Relaxed structures from a DFT study of self-trapped holes (a peroxide at charge +2) in amorphous In-Ga oxide (In:Ga = 1:5)

They can include metastable forms and reference structures, such as a clean host or a free molecule. Learned potentials proposed many of the starting structures, and made any amorphous part.

A periodic cell (Ga60In12O108, charge +2), relaxed in r2SCAN:
180
Lattice="13.1346 0 0 0 13.1346 0 0 0 13.1346" pbc="T T T"
O 9.428 1.83 0.223
O 6.687 9.579 0.184
Ga 0.577 6.447 0.412
O 1.052 12.612 0.435
Ga 2.112 9.404 0.551
O 11.657 10.905 0.668
Ga 10.469 7.476 0.772
O 9.382 9.022 0.758
O 7.742 4.529 1.009
Ga 0.07 3.325 1.137
O 4.633 7.293 1.117
O 1.874 7.626 1.066
O 8.69 11.554 1.053
Ga 3.192 2.119 1.19
O 6.926 0.716 1.392
In 6.457 2.905 1.605
O 0.141 5.133 1.634
O 3.516 0.365 1.804
Ga 10.134 2.209 1.847
In 5.541 9.074 1.846
O 4.419 3.232 1.937
Ga 2.024 12.386 1.942
Ga 5.238 12.818 1.86
O 1.539 2.483 1.952
O 10.107 6.237 2.146
O 2.254 10.522 2.078
O 11.84 2.704 2.154
O 11.694 8.207 2.202
Ga 8.613 10.116 2.286
Ga 11.762 10.056 2.319
Ga 8.301 12.869 2.258
Ga 3.246 7.169 2.423
O 5.413 11.068 2.45
Ga 8.708 5.112 2.457
O 2.805 5.418 2.816
O 7.454 8.809 2.907
O 9.633 0.78 2.977
O 9.514 3.569 3.014
O 10.198 10.466 3.217
O 4.439 8.319 3.438
Ga 3.941 4.101 3.535
Ga 11.009 7.17 3.542
O 1.367 13.114 3.491
In 0.914 5.24 3.612
Ga 1.516 9.78 3.613
O 12.977 10.421 3.564
O 7.895 11.604 3.581
O 5.606 0.191 3.699
Ga 1.363 1.903 3.732
O 6.644 3.105 3.683
O 1.879 7.96 3.674
O 7.744 5.901 3.807
Ga 6.141 11.586 4.141
In 11.222 3.85 4.197
O 2.968 2.715 4.335
Ga 7.967 7.709 4.331
O 0.217 3.364 4.377
O 12.107 5.927 4.4
O 4.906 5.18 4.59
O 9.771 7.93 4.615
Ga 6.616 4.697 4.677
Ga 9.856 0.869 4.863
Ga 10.143 10.738 5.018
Ga 5.013 8.676 5.129
In 6.29 1.513 5.154
O 11.264 1.99 5.221
O 1.863 10.533 5.285
O 5.133 10.526 5.327
Ga 1.561 12.455 5.264
Ga 2.22 7.539 5.442
O 8.348 1.72 5.52
O 1.491 5.851 5.522
O 1.194 1.27 5.597
O 6.613 7.888 5.575
O 9.837 12.413 5.732
O 9.924 4.465 5.868
O 11.435 9.759 5.936
O 3.292 13.058 5.898
Ga 3.119 1.889 6.033
Ga 12.907 2.329 6.127
O 8.808 9.95 6.107
Ga 12.972 6.502 6.245
O 3.796 7.862 6.231
Ga 0.117 10.049 6.21
O 13.118 11.981 6.2
O 6.396 12.608 6.153
O 0.702 8.214 6.265
O 4.852 2.42 6.372
O 7.145 4.25 6.428
Ga 8.72 3.222 6.519
Ga 4.645 11.967 6.485
Ga 10.165 8.545 6.653
O 8.914 7.128 6.933
O 11.407 7.02 6.975
In 8.153 11.742 7.007
O 12.446 4.019 7.062
Ga 10.102 5.739 7.206
O 2.145 2.799 7.453
O 3.721 5.233 7.459
O 0.223 5.055 7.578
In 7.118 7.661 7.634
In 5.468 4.006 7.749
O 12.53 1.502 7.779
Ga 12.847 12.818 7.781
Ga 4.141 7.03 7.934
O 9.47 2.428 8.007
Ga 2.094 4.59 7.967
O 0.132 9.917 8.197
O 4.364 11.388 8.202
O 6.654 1.939 8.269
O 5.337 8.541 8.259
O 10.239 9.266 8.53
O 5.873 6.059 8.606
O 1.381 12.87 8.563
O 2.491 7.366 8.7
O 7.357 10.544 8.749
O 3.642 0.771 8.769
Ga 1.95 1.529 8.8
In 11.374 3.007 8.788
O 10.125 4.899 8.818
O 8.564 12.829 8.755
O 11.561 12.077 8.857
Ga 8.257 1.493 9.015
Ga 1.421 8.861 8.974
Ga 5.566 10.2 8.973
Ga 11.692 10.239 9.138
Ga 5.192 1.548 9.312
Ga 2.898 12.032 9.307
O 8.084 7.339 9.525
O 4.917 3.34 9.753
O 1.957 4.825 9.784
O 2.529 10.133 9.764
Ga 9.555 8.325 9.977
Ga 8.265 11.539 10.097
O 12.259 4.281 10.247
O 1.154 2.205 10.254
Ga 6.721 6.365 10.254
O 0.637 7.824 10.316
Ga 10.837 5.409 10.445
O 11.002 1.684 10.473
Ga 11.239 12.999 10.452
Ga 2.019 6.52 10.55
O 10.914 7.225 10.585
O 5.502 0.597 10.822
O 8.282 1.791 10.842
O 5.141 10.234 10.752
Ga 0.765 3.945 11.043
O 11.628 9.876 10.96
O 9.834 12.015 11.046
O 7.118 4.787 11.121
O 2.684 12.572 11.076
Ga 3.503 9.433 11.175
O 8.738 9.44 11.24
O 3.402 7.571 11.303
Ga 12.418 8.29 11.437
Ga 5.468 3.819 11.468
O 12.707 12.668 11.48
O 7.33 11.895 11.627
Ga 9.812 2.445 11.676
O 6.286 7.382 11.747
O 9.889 4.326 11.751
Ga 4.067 0.26 11.914
In 1.127 0.929 11.938
O 1.157 5.617 12.02
O 4.367 5.051 12.142
In 7.099 0.774 12.267
Ga 5.915 10.905 12.303
Ga 8.34 5.084 12.478
Ga 4.639 6.773 12.504
Ga 7.819 8.343 12.5
O 0.744 9.697 12.511
O 3.095 1.706 12.554
O 0.294 2.857 12.554
In 9.898 10.716 12.643
O 6.065 2.576 12.71
Ga 13.095 11.346 12.714
O 8.911 6.819 12.759
O 12.101 7.258 12.945
O 3.72 9.831 12.944
O 5.139 12.407 13.094

A periodic cell (Ga60In12O108, charge +2), relaxed in HSE06:
180
Lattice="13.1346 0 0 0 13.1346 0 0 0 13.1346" pbc="T T T"
O 9.447 1.834 0.226
O 6.672 9.568 0.175
Ga 0.576 6.445 0.409
O 1.035 12.635 0.447
Ga 2.095 9.412 0.545
O 11.625 10.922 0.666
Ga 10.462 7.482 0.777
O 9.38 9.024 0.761
O 7.751 4.516 1.012
Ga 0.078 3.314 1.137
O 4.62 7.319 1.105
O 1.863 7.631 1.061
O 8.686 11.547 1.051
Ga 3.193 2.113 1.202
O 6.914 0.71 1.381
In 6.451 2.907 1.602
O 0.153 5.123 1.625
O 3.518 0.358 1.806
Ga 10.151 2.2 1.848
O 4.42 3.223 1.95
In 5.557 9.068 1.854
Ga 2.013 12.401 1.946
Ga 5.233 12.802 1.856
O 1.549 2.492 1.964
O 11.857 2.677 2.143
O 10.097 6.247 2.148
O 2.244 10.542 2.064
O 11.672 8.22 2.21
Ga 8.291 12.867 2.245
Ga 8.613 10.117 2.288
Ga 11.738 10.067 2.312
Ga 3.244 7.184 2.416
O 5.406 11.056 2.45
Ga 8.715 5.106 2.454
O 2.803 5.437 2.824
O 7.46 8.804 2.902
O 9.61 0.785 2.973
O 9.553 3.581 3
O 10.186 10.467 3.229
O 4.477 8.291 3.439
Ga 3.926 4.109 3.531
Ga 10.998 7.172 3.542
O 12.968 10.454 3.526
O 1.373 13.131 3.501
In 0.909 5.225 3.597
Ga 1.5 9.814 3.598
O 7.88 11.602 3.562
O 5.61 0.184 3.695
Ga 1.359 1.913 3.743
O 6.671 3.09 3.67
O 1.91 8.014 3.657
O 7.745 5.887 3.802
Ga 6.135 11.581 4.134
In 11.224 3.849 4.207
O 2.958 2.729 4.346
Ga 7.963 7.697 4.319
O 0.205 3.37 4.373
O 12.101 5.923 4.382
O 4.918 5.153 4.584
O 9.76 7.922 4.62
Ga 6.623 4.675 4.667
Ga 9.842 0.872 4.855
Ga 10.144 10.741 5.027
In 6.296 1.504 5.139
Ga 5.023 8.673 5.131
O 11.257 1.985 5.204
O 5.129 10.527 5.322
O 1.842 10.551 5.272
Ga 1.556 12.468 5.271
Ga 2.22 7.571 5.417
O 8.343 1.726 5.525
O 1.489 5.891 5.469
O 1.19 1.284 5.605
O 6.627 7.894 5.576
O 9.817 12.418 5.719
O 9.934 4.457 5.877
O 11.44 9.76 5.931
O 3.29 13.062 5.907
Ga 3.13 1.891 6.033
Ga 12.883 2.307 6.127
O 8.823 9.965 6.129
Ga 12.979 6.513 6.21
O 3.794 7.864 6.223
O 0.702 8.226 6.243
Ga 0.118 10.056 6.221
O 13.128 11.986 6.224
O 6.396 12.601 6.151
O 4.87 2.413 6.358
O 7.143 4.248 6.425
Ga 8.719 3.226 6.524
Ga 4.645 11.966 6.485
Ga 10.167 8.548 6.657
O 11.419 7.014 6.95
O 8.93 7.127 6.95
In 8.15 11.749 7.007
O 12.486 3.981 7.095
Ga 10.12 5.741 7.201
O 2.188 2.784 7.476
O 0.252 5.024 7.494
O 3.722 5.234 7.473
In 7.118 7.611 7.623
In 5.466 4.001 7.743
O 12.493 1.487 7.774
Ga 12.856 12.819 7.802
Ga 4.133 7.037 7.925
O 9.461 2.45 8.02
Ga 2.102 4.573 7.978
O 5.357 8.529 8.245
O 0.134 9.903 8.202
O 4.362 11.372 8.196
O 6.651 1.949 8.292
O 10.254 9.246 8.533
O 5.88 6.049 8.603
O 1.395 12.878 8.567
O 2.496 7.381 8.709
O 8.569 12.847 8.741
O 3.665 0.757 8.785
Ga 1.985 1.521 8.821
In 11.372 2.998 8.795
O 10.152 4.901 8.809
O 7.349 10.585 8.756
O 11.581 12.067 8.879
Ga 8.258 1.505 9.019
Ga 1.424 8.866 8.991
Ga 5.572 10.188 8.964
Ga 11.694 10.229 9.141
Ga 5.197 1.556 9.334
Ga 2.905 12.026 9.311
O 8.08 7.346 9.521
O 4.925 3.349 9.754
O 1.94 4.832 9.782
O 2.536 10.133 9.77
Ga 9.558 8.319 9.981
Ga 8.254 11.579 10.089
Ga 6.728 6.364 10.25
O 1.176 2.202 10.263
O 12.256 4.264 10.251
O 0.645 7.836 10.337
Ga 10.839 5.399 10.444
O 10.985 1.675 10.47
Ga 11.234 12.992 10.464
Ga 2.015 6.522 10.553
O 10.909 7.21 10.594
O 5.15 10.219 10.745
O 5.489 0.616 10.849
O 8.281 1.776 10.851
Ga 0.764 3.942 11.044
O 11.615 9.857 10.952
O 9.83 11.998 11.04
O 7.117 4.795 11.129
O 2.68 12.582 11.071
Ga 3.514 9.419 11.168
O 3.41 7.559 11.294
O 8.741 9.418 11.252
Ga 12.411 8.289 11.445
Ga 5.471 3.826 11.471
O 12.698 12.681 11.497
O 7.322 11.912 11.623
Ga 9.808 2.441 11.679
O 9.875 4.321 11.739
O 6.285 7.372 11.742
Ga 4.056 0.249 11.928
In 1.126 0.931 11.941
O 1.151 5.618 12.015
O 4.379 5.046 12.169
In 7.083 0.784 12.268
Ga 5.921 10.901 12.293
Ga 8.339 5.083 12.484
Ga 4.641 6.772 12.503
Ga 7.812 8.335 12.497
O 0.709 9.717 12.538
O 3.09 1.689 12.573
O 0.309 2.854 12.555
In 9.877 10.71 12.64
O 6.077 2.589 12.715
Ga 13.075 11.367 12.74
O 8.9 6.815 12.776
O 3.688 9.832 12.925
O 12.099 7.264 12.956
O 5.128 12.387 13.092

A periodic cell (Ga60In12O108), relaxed in r2SCAN:
180
Lattice="13.1346 0 0 0 13.1346 0 0 0 13.1346" pbc="T T T"
O 9.398 1.813 0.172
O 6.642 9.562 0.178
Ga 0.584 6.551 0.424
Ga 2.203 9.47 0.54
O 1.043 12.636 0.454
O 11.647 10.926 0.642
Ga 10.465 7.538 0.704
O 9.365 9.059 0.732
O 7.706 4.573 0.95
Ga 0.09 3.379 1.141
O 8.693 11.562 1.053
Ga 3.189 2.131 1.194
O 4.595 7.329 1.186
O 1.846 7.738 1.191
O 6.894 0.704 1.392
In 6.438 2.926 1.576
O 0.18 5.185 1.591
O 3.501 0.376 1.817
Ga 10.123 2.189 1.785
O 1.552 2.518 1.949
O 4.401 3.263 1.945
In 5.584 9.047 1.907
Ga 5.212 12.803 1.859
O 10.001 6.315 2.032
Ga 1.992 12.404 1.98
O 11.825 2.701 2.07
O 2.362 10.552 2.1
O 11.681 8.221 2.19
Ga 8.64 10.133 2.296
Ga 11.775 10.061 2.28
Ga 8.262 12.867 2.251
Ga 8.693 5.116 2.398
O 5.432 11.055 2.447
Ga 3.198 7.234 2.535
O 9.621 0.763 2.931
O 9.474 3.552 2.913
O 2.731 5.493 2.93
O 7.494 8.802 2.901
O 10.229 10.461 3.231
O 13.06 10.602 3.356
O 1.358 0.062 3.51
Ga 3.897 4.152 3.532
Ga 10.963 7.128 3.471
O 4.402 8.372 3.487
In 0.786 5.327 3.645
Ga 1.523 9.835 3.632
O 7.888 11.595 3.58
O 5.582 0.164 3.702
Ga 1.369 1.972 3.746
O 6.676 3.071 3.653
O 7.763 5.887 3.785
O 1.801 8.019 3.877
In 11.169 3.79 4.149
O 11.917 5.749 4.125
Ga 6.132 11.564 4.157
O 0.199 3.366 4.31
Ga 7.996 7.692 4.321
O 2.98 2.757 4.359
O 4.953 5.199 4.523
Ga 6.642 4.663 4.645
O 9.796 7.923 4.602
Ga 9.855 0.796 4.813
Ga 10.256 10.665 5.047
In 6.276 1.494 5.135
O 11.256 1.912 5.124
Ga 4.983 8.629 5.205
O 5.099 10.502 5.337
O 1.836 10.654 5.272
Ga 1.532 12.554 5.286
O 8.344 1.63 5.505
O 1.201 1.354 5.647
O 1.24 5.893 5.587
O 6.654 7.901 5.558
Ga 2.067 7.52 5.661
O 9.879 12.354 5.712
O 9.815 4.43 5.778
O 11.616 9.652 5.868
O 3.292 13.105 5.915
Ga 3.11 1.959 6.076
Ga 12.835 2.377 6.109
O 6.414 12.557 6.124
O 3.802 7.662 6.201
O 8.944 9.902 6.165
O 13.078 12.052 6.215
O 4.874 2.414 6.368
O 7.154 4.187 6.389
Ga 0.223 10.151 6.394
Ga 8.72 3.145 6.489
Ga 4.629 11.976 6.471
Ga 10.363 8.446 6.652
O 12.322 3.989 6.904
Ga 13.031 5.74 6.872
O 11.552 6.839 6.869
O 1.143 8.534 6.864
O 9.034 7.123 6.955
In 8.192 11.701 6.991
Ga 10.143 5.657 7.12
O 2.22 2.864 7.548
O 3.85 5.189 7.526
In 7.257 7.777 7.614
O 12.536 1.506 7.773
In 5.555 3.984 7.761
Ga 12.822 12.83 7.834
Ga 4.272 6.997 7.934
O 9.477 2.41 7.997
O 5.42 8.608 8.036
O 4.389 11.428 8.202
O 6.657 1.92 8.262
Ga 2.303 4.596 8.296
O 0.936 5.774 8.31
O 0.136 10.184 8.338
O 10.359 9.219 8.522
O 5.994 6.114 8.567
O 1.381 12.882 8.555
In 11.44 3.051 8.718
Ga 1.48 8.813 8.739
O 7.384 10.491 8.718
O 3.637 0.776 8.803
Ga 1.941 1.532 8.805
O 10.171 4.897 8.79
O 8.513 12.791 8.759
Ga 5.569 10.191 8.913
O 11.47 12.154 8.887
Ga 8.269 1.466 9
O 2.908 7.525 9.023
Ga 11.689 10.32 9.206
Ga 5.193 1.547 9.32
Ga 2.871 12.01 9.315
O 8.135 7.388 9.535
O 2.522 10.142 9.685
O 4.992 3.348 9.774
Ga 9.629 8.329 9.984
Ga 8.22 11.491 10.119
O 1.113 2.197 10.247
O 12.328 4.281 10.23
O 2.354 4.696 10.159
Ga 6.767 6.394 10.232
O 0.699 7.916 10.213
Ga 10.905 5.402 10.415
O 10.979 1.74 10.451
Ga 2.03 6.542 10.514
Ga 11.189 13.06 10.489
O 10.981 7.216 10.564
O 5.146 10.089 10.681
O 5.487 0.586 10.822
O 8.249 1.773 10.825
O 11.595 9.886 11.008
Ga 0.833 3.981 11.077
O 7.152 4.803 11.082
Ga 3.453 9.342 11.067
O 9.765 12.086 11.083
O 2.655 12.586 11.081
O 8.75 9.481 11.194
Ga 12.492 8.307 11.367
Ga 5.513 3.828 11.488
O 12.671 12.695 11.498
Ga 9.768 2.475 11.637
O 3.274 7.564 11.579
O 7.216 11.814 11.612
O 9.903 4.351 11.729
O 6.263 7.386 11.722
Ga 4.046 0.269 11.911
In 1.117 0.95 11.939
O 1.023 5.751 11.983
In 7.088 0.706 12.259
Ga 5.734 10.825 12.301
O 4.514 5.01 12.367
Ga 8.358 5.135 12.442
Ga 7.787 8.389 12.444
O 0.807 9.744 12.517
O 3.095 1.72 12.557
O 0.353 2.897 12.565
Ga 4.644 6.771 12.577
O 8.916 6.883 12.649
In 9.903 10.735 12.628
O 6.094 2.541 12.697
Ga 13.104 11.362 12.719
O 3.754 9.941 12.817
O 12.119 7.384 12.933
O 5.11 12.414 13.092

A periodic cell (Ga60In12O108, charge +1, net moment 1 μB), relaxed in r2SCAN:
180
Lattice="13.1346 0 0 0 13.1346 0 0 0 13.1346" pbc="T T T"
O 9.392 1.813 0.18
O 6.646 9.579 0.168
Ga 0.561 6.51 0.438
O 1.035 12.606 0.45
Ga 2.124 9.442 0.585
Ga 10.465 7.536 0.701
O 9.354 9.059 0.715
O 11.643 10.925 0.693
O 7.707 4.596 0.929
Ga 0.066 3.352 1.148
O 4.581 7.328 1.136
O 8.674 11.562 1.058
Ga 3.171 2.114 1.183
O 1.821 7.697 1.192
O 6.879 0.713 1.372
In 6.423 2.949 1.548
O 0.138 5.158 1.606
O 3.481 0.366 1.818
Ga 10.104 2.182 1.799
Ga 5.197 12.807 1.847
O 1.532 2.497 1.945
O 4.383 3.25 1.926
In 5.547 9.053 1.868
O 10.002 6.313 2.035
Ga 1.977 12.402 1.985
O 11.809 2.681 2.096
O 2.258 10.54 2.124
O 11.664 8.223 2.184
Ga 8.601 10.123 2.283
Ga 11.737 10.063 2.341
Ga 8.233 12.868 2.254
Ga 8.685 5.12 2.388
O 5.386 11.052 2.434
Ga 3.207 7.206 2.509
O 9.607 0.749 2.933
O 9.465 3.558 2.921
O 2.717 5.475 2.909
O 7.463 8.784 2.872
O 10.166 10.437 3.263
O 1.323 0.05 3.511
Ga 3.89 4.141 3.518
Ga 10.943 7.14 3.475
O 4.399 8.349 3.462
O 12.979 10.509 3.513
O 6.675 3.071 3.627
In 0.781 5.339 3.641
O 7.849 11.591 3.577
O 5.569 0.167 3.682
Ga 1.352 1.969 3.748
Ga 1.488 9.811 3.673
O 7.777 5.883 3.799
O 1.806 7.997 3.883
In 11.166 3.795 4.137
Ga 6.09 11.56 4.135
O 11.917 5.779 4.177
O 0.186 3.378 4.322
Ga 7.979 7.691 4.308
O 2.967 2.753 4.354
O 4.961 5.213 4.465
Ga 6.639 4.656 4.636
O 9.78 7.975 4.595
Ga 9.867 0.756 4.806
In 6.261 1.508 5.11
O 11.235 1.916 5.142
Ga 10.109 10.557 5.091
Ga 4.994 8.626 5.169
O 5.085 10.505 5.332
O 1.829 10.642 5.305
Ga 1.509 12.546 5.287
O 8.342 1.572 5.51
O 1.185 1.352 5.642
O 1.284 5.884 5.592
O 6.675 7.973 5.573
Ga 2.098 7.531 5.667
O 9.849 12.302 5.701
O 9.852 4.408 5.826
O 11.536 9.654 5.939
O 3.261 13.103 5.909
Ga 3.109 1.953 6.069
Ga 12.826 2.362 6.113
O 6.35 12.606 6.127
O 3.824 7.705 6.22
O 13.051 12.045 6.212
O 8.733 9.943 6.269
O 4.869 2.403 6.368
O 7.162 4.128 6.357
Ga 0.189 10.154 6.382
Ga 8.733 3.101 6.469
Ga 4.592 11.972 6.461
Ga 13.036 5.709 6.785
Ga 10.516 8.342 6.755
O 1.071 8.494 6.842
O 12.402 3.978 6.965
O 11.567 6.764 6.969
O 9.059 7.182 6.964
In 8.135 11.853 6.97
Ga 10.056 5.65 7.176
O 3.854 5.145 7.393
In 7.508 8.43 7.523
O 2.209 2.838 7.557
O 12.522 1.499 7.778
In 5.59 3.973 7.772
Ga 12.802 12.825 7.828
Ga 4.373 6.939 7.896
O 9.481 2.378 7.992
O 5.477 8.548 8.138
O 4.345 11.398 8.182
O 6.652 1.913 8.278
Ga 2.419 4.54 8.3
O 0.989 5.775 8.283
O 0.113 10.158 8.339
O 10.359 9.215 8.542
O 1.359 12.856 8.558
In 11.422 3.039 8.729
O 5.867 5.987 8.654
Ga 1.432 8.782 8.723
O 7.325 10.478 8.699
O 3.622 0.745 8.813
Ga 1.929 1.502 8.811
O 10.135 4.872 8.83
O 2.756 7.303 8.829
O 8.486 12.787 8.792
O 11.458 12.158 8.893
Ga 8.262 1.476 9.021
Ga 5.488 10.171 8.952
Ga 11.679 10.334 9.23
Ga 5.176 1.53 9.322
Ga 2.853 11.98 9.297
O 8.105 7.514 9.43
O 2.545 10.057 9.641
O 4.947 3.325 9.762
Ga 9.634 8.312 10.015
O 2.326 4.678 10.138
Ga 6.792 6.462 10.137
Ga 8.243 11.451 10.123
O 12.379 4.335 10.163
O 0.713 7.877 10.227
O 1.108 2.172 10.258
Ga 10.915 5.404 10.43
O 11.001 1.757 10.473
Ga 11.191 13.073 10.494
Ga 2.047 6.514 10.565
O 11.001 7.217 10.557
O 5.088 10.193 10.727
O 5.483 0.574 10.827
O 8.267 1.8 10.832
O 7.177 4.859 11.034
O 11.598 9.888 11.027
Ga 0.827 3.944 11.087
Ga 3.416 9.415 11.14
O 9.784 12.079 11.081
O 2.648 12.514 11.075
O 8.751 9.518 11.179
Ga 5.541 3.874 11.433
O 3.37 7.573 11.416
Ga 12.531 8.336 11.405
O 12.662 12.677 11.505
O 7.258 11.852 11.61
Ga 9.782 2.489 11.658
O 9.933 4.361 11.749
O 6.309 7.416 11.687
Ga 4.03 0.234 11.89
In 1.103 0.922 11.948
O 1.069 5.709 12.015
In 7.088 0.749 12.251
O 4.512 5.039 12.305
Ga 5.815 10.878 12.296
Ga 8.357 5.156 12.414
Ga 7.803 8.403 12.443
O 3.072 1.679 12.549
Ga 4.692 6.793 12.518
O 0.76 9.709 12.507
O 0.311 2.876 12.565
O 8.946 6.898 12.614
O 6.109 2.588 12.663
In 9.906 10.757 12.651
Ga 13.076 11.346 12.731
O 12.12 7.352 12.928
O 3.679 9.898 12.895
O 5.092 12.401 13.09

A periodic cell (Ga60In12O108, charge +1, net moment 1 μB), relaxed in HSE06:
180
Lattice="13.1346 0 0 0 13.1346 0 0 0 13.1346" pbc="T T T"
O 9.415 1.819 0.179
O 6.641 9.573 0.163
Ga 0.571 6.505 0.432
O 1.03 12.621 0.46
Ga 2.116 9.444 0.581
Ga 10.468 7.533 0.711
O 9.365 9.057 0.721
O 11.63 10.928 0.699
O 7.718 4.584 0.932
Ga 0.072 3.344 1.147
O 4.581 7.346 1.135
O 8.684 11.552 1.055
Ga 3.171 2.104 1.194
O 1.822 7.698 1.191
O 6.872 0.706 1.357
In 6.417 2.955 1.543
O 0.158 5.15 1.598
O 3.486 0.357 1.822
Ga 10.116 2.177 1.799
Ga 5.197 12.794 1.84
O 4.383 3.24 1.931
In 5.563 9.049 1.873
O 1.537 2.497 1.952
O 10.011 6.302 2.04
Ga 1.974 12.407 1.988
O 11.817 2.675 2.086
O 2.243 10.547 2.118
O 11.652 8.223 2.194
Ga 8.229 12.863 2.235
Ga 8.608 10.121 2.284
Ga 11.721 10.061 2.345
Ga 8.691 5.114 2.386
O 5.379 11.043 2.432
Ga 3.211 7.218 2.511
O 9.589 0.75 2.926
O 9.489 3.563 2.914
O 2.721 5.487 2.919
O 7.471 8.78 2.861
O 10.158 10.428 3.281
O 1.331 0.054 3.517
Ga 3.884 4.14 3.514
Ga 10.943 7.13 3.48
O 4.429 8.334 3.463
O 12.97 10.503 3.504
O 6.685 3.063 3.614
In 0.789 5.315 3.625
O 7.836 11.588 3.553
O 5.577 0.161 3.676
Ga 1.481 9.824 3.668
Ga 1.351 1.969 3.753
O 7.77 5.875 3.788
O 1.835 8.024 3.881
In 11.168 3.79 4.138
Ga 6.086 11.555 4.125
O 11.929 5.767 4.176
O 0.18 3.376 4.309
Ga 7.977 7.683 4.294
O 2.959 2.759 4.359
O 4.966 5.19 4.46
Ga 6.642 4.643 4.627
O 9.773 7.952 4.592
Ga 9.848 0.758 4.796
In 6.261 1.502 5.094
O 11.225 1.911 5.122
Ga 10.107 10.56 5.106
Ga 5.001 8.627 5.173
O 5.083 10.511 5.327
O 1.814 10.651 5.299
Ga 1.507 12.551 5.292
O 8.332 1.584 5.503
O 1.179 1.356 5.643
O 1.274 5.905 5.567
O 6.69 7.995 5.565
Ga 2.104 7.545 5.66
O 9.823 12.307 5.69
O 9.845 4.407 5.826
O 3.26 13.107 5.916
O 11.533 9.657 5.95
Ga 3.119 1.953 6.067
Ga 12.804 2.333 6.108
O 6.352 12.603 6.128
O 3.829 7.706 6.22
O 13.062 12.046 6.234
O 8.738 9.957 6.294
O 4.882 2.4 6.353
O 7.157 4.134 6.355
Ga 0.194 10.155 6.393
Ga 8.722 3.105 6.468
Ga 4.595 11.975 6.462
Ga 12.992 5.68 6.691
Ga 10.527 8.346 6.778
O 1.084 8.5 6.838
O 12.395 3.955 6.942
O 11.557 6.754 6.946
O 9.066 7.198 6.978
In 8.129 11.859 6.973
Ga 10.04 5.654 7.168
O 3.857 5.147 7.396
In 7.513 8.439 7.516
O 2.231 2.826 7.567
O 12.489 1.491 7.772
In 5.588 3.983 7.766
Ga 12.813 12.828 7.845
Ga 4.358 6.954 7.913
O 9.466 2.392 7.993
O 5.494 8.561 8.126
O 0.927 5.717 8.233
O 4.347 11.396 8.18
O 6.648 1.928 8.298
Ga 2.434 4.531 8.295
O 0.126 10.143 8.343
O 10.382 9.202 8.554
O 1.371 12.869 8.56
In 11.409 3.034 8.719
O 5.85 5.994 8.664
Ga 1.457 8.768 8.725
O 7.328 10.498 8.711
O 3.641 0.743 8.82
Ga 1.96 1.501 8.832
O 10.147 4.872 8.813
O 2.75 7.295 8.828
O 8.489 12.799 8.781
O 11.487 12.147 8.916
Ga 8.259 1.483 9.023
Ga 5.495 10.175 8.951
Ga 11.699 10.323 9.239
Ga 5.177 1.546 9.337
Ga 2.853 11.972 9.299
O 8.103 7.527 9.426
O 2.552 10.059 9.645
O 4.952 3.341 9.76
Ga 9.637 8.312 10.022
O 2.294 4.694 10.113
Ga 6.793 6.472 10.132
Ga 8.241 11.477 10.119
O 12.369 4.317 10.153
O 0.714 7.873 10.229
O 1.129 2.172 10.268
Ga 10.91 5.392 10.42
O 10.985 1.747 10.462
Ga 11.19 13.066 10.505
Ga 2.067 6.529 10.563
O 10.989 7.2 10.569
O 5.096 10.19 10.725
O 5.468 0.601 10.848
O 8.268 1.786 10.837
O 7.178 4.875 11.037
O 11.594 9.865 11.024
Ga 0.819 3.949 11.083
Ga 3.426 9.41 11.136
O 9.79 12.055 11.076
O 2.642 12.528 11.066
O 8.756 9.503 11.196
Ga 5.548 3.889 11.433
O 3.377 7.576 11.43
Ga 12.53 8.323 11.407
O 12.653 12.689 11.531
O 7.252 11.873 11.601
Ga 9.781 2.484 11.657
O 9.92 4.355 11.731
O 6.314 7.413 11.687
Ga 4.019 0.225 11.899
In 1.099 0.926 11.952
O 1.077 5.71 12.007
In 7.072 0.762 12.246
O 4.523 5.047 12.308
Ga 5.827 10.878 12.29
Ga 8.357 5.156 12.417
Ga 7.804 8.397 12.446
Ga 4.698 6.799 12.524
O 0.741 9.721 12.526
O 3.065 1.661 12.567
O 0.321 2.878 12.563
O 8.938 6.893 12.641
O 6.125 2.608 12.664
In 9.905 10.745 12.651
Ga 13.07 11.359 12.755
O 12.126 7.35 12.936
O 3.657 9.906 12.882
O 5.085 12.387 13.086
